Relaxed structures from a DFT study of SiCl4 adsorbed on AlN(0001), with NH2 on three in four of the top Al atoms and NH3 on the rest

They can include metastable forms and reference structures, such as a clean host or a free molecule. Learned potentials proposed many of the starting structures, and made any amorphous part.

A slab (Al48Cl4H36N60Si), relaxed in r2SCAN+rVV10 with the first 57 atoms held:
149
Lattice="10.7517 0 0 -5.3759 9.3113 0 0 0 33" pbc="T T F"
H 1.787 0.009 5
H -0.886 1.552 5
H 1.786 3.095 5
H 7.163 3.113 5
H 4.49 4.656 5
H 1.787 6.216 5
H 7.163 6.199 5
H -0.885 7.759 5
H 1.787 9.303 5
N 7.169 0.002 6.022
N 4.48 1.552 6.023
N 9.854 1.552 6.022
N 1.793 3.106 6.022
N 7.169 3.103 6.022
N -0.896 4.656 6.023
N 4.478 4.656 6.022
N -3.583 6.209 6.023
N 1.793 6.206 6.022
N -0.897 7.76 6.023
N 4.48 7.759 6.023
N -3.583 9.31 6.023
Al 3.621 0.063 6.587
Al 0.896 1.552 6.617
Al 6.199 1.552 6.587
Al 3.62 3.041 6.587
Al -1.755 3.167 6.587
Al 0.823 4.656 6.587
Al 6.272 4.656 6.617
Al -1.755 6.144 6.587
Al 3.62 6.271 6.587
Al 0.896 7.76 6.617
Al 6.199 7.759 6.587
Al 3.621 9.248 6.587
N 3.584 0 8.482
N 8.96 0 8.482
N 0.896 1.552 8.482
N 6.272 1.552 8.482
N -1.792 3.104 8.482
N 3.584 3.104 8.482
N 0.896 4.656 8.482
N 6.272 4.656 8.482
N -1.792 6.207 8.482
N 3.584 6.207 8.482
N -4.48 7.759 8.482
N 0.896 7.759 8.482
Al 1.792 0 9.07
Al 7.168 0 9.07
Al -0.896 1.552 9.07
Al 4.48 1.552 9.07
Al 1.792 3.104 9.07
Al 7.168 3.104 9.07
Al -0.896 4.656 9.07
Al 4.48 4.656 9.07
Al -3.584 6.207 9.07
Al 1.792 6.207 9.07
Al -0.896 7.759 9.07
Al 4.48 7.759 9.07
N 1.789 0.005 10.946
N 4.486 4.653 10.948
N 7.164 6.203 10.945
N -0.89 7.759 10.946
N -0.894 1.549 10.953
N 4.482 1.554 10.956
N 1.787 3.101 10.956
N 7.171 3.107 10.952
N -0.895 4.654 10.957
N 1.791 6.212 10.95
N 4.477 7.759 10.956
N 1.789 9.31 10.951
Al 8.953 0.001 11.572
Al 0.89 1.546 11.576
Al 6.281 1.556 11.569
Al 3.585 3.108 11.556
Al 8.96 3.098 11.574
Al 0.898 4.664 11.56
Al 6.274 4.654 11.583
Al -1.797 6.212 11.555
Al 3.584 6.199 11.566
Al -4.476 7.759 11.556
Al 0.898 7.761 11.582
Al -1.794 9.306 11.554
N 3.572 3.102 13.444
N -1.797 6.213 13.428
N 3.59 6.19 13.444
N -4.475 7.762 13.43
N -1.796 9.307 13.428
N 0.895 1.551 13.463
N 6.276 1.564 13.453
N -1.778 3.098 13.46
N 0.901 4.665 13.452
N 6.275 4.653 13.458
N 0.898 7.76 13.458
N 3.574 9.306 13.457
Al 4.479 1.544 13.976
Al 1.784 3.105 13.991
Al -0.9 4.668 13.99
Al 4.484 7.75 13.984
Al 7.154 0.004 14.095
Al 9.854 1.535 14.104
Al 7.179 3.114 14.1
Al 4.492 4.642 14.092
Al 1.807 6.226 14.091
Al 7.164 6.21 14.066
Al -0.896 7.757 14.062
Al -3.579 9.304 14.075
N 7 0.051 15.937
N 9.855 1.367 15.936
N 4.434 1.504 15.903
N 7.316 3.205 15.938
N 4.577 4.466 15.919
N -0.938 4.811 15.923
N 7.063 6.215 15.923
N 1.891 6.373 15.932
N -0.905 7.684 15.922
N 4.508 7.677 15.914
N -3.532 9.266 15.941
H 5.225 0.936 16.228
H 3.556 1.073 16.219
Cl 1.744 3.093 16.213
H -1.814 4.381 16.248
H 7.1 5.246 16.237
H -0.938 5.833 16.154
H 5.328 7.114 16.204
H 3.622 7.241 16.224
H 1.092 0.55 16.28
H 4.514 2.466 16.259
H -1.709 8.175 16.302
H -0.103 8.213 16.263
H -3.783 8.337 16.267
H 4.602 8.628 16.281
H 7.162 0.921 16.423
H 9.023 1.009 16.38
H 8.012 2.639 16.402
H -0.147 4.363 16.381
H 5.194 5.083 16.43
H 2.191 5.545 16.428
H -2.922 6.659 16.414
H 1.033 6.666 16.383
H 6.484 3.287 16.507
H 3.735 4.36 16.465
H 1.964 8.586 16.489
H -0.401 1.967 16.579
H 2.592 0.13 17.82
N 2.928 0.186 18.785
H -1.683 8.872 18.982
Cl 3.761 3.191 19.288
Cl 0.685 2.08 19.527
Si 2.639 1.528 19.737
Cl 3.043 1.071 21.675
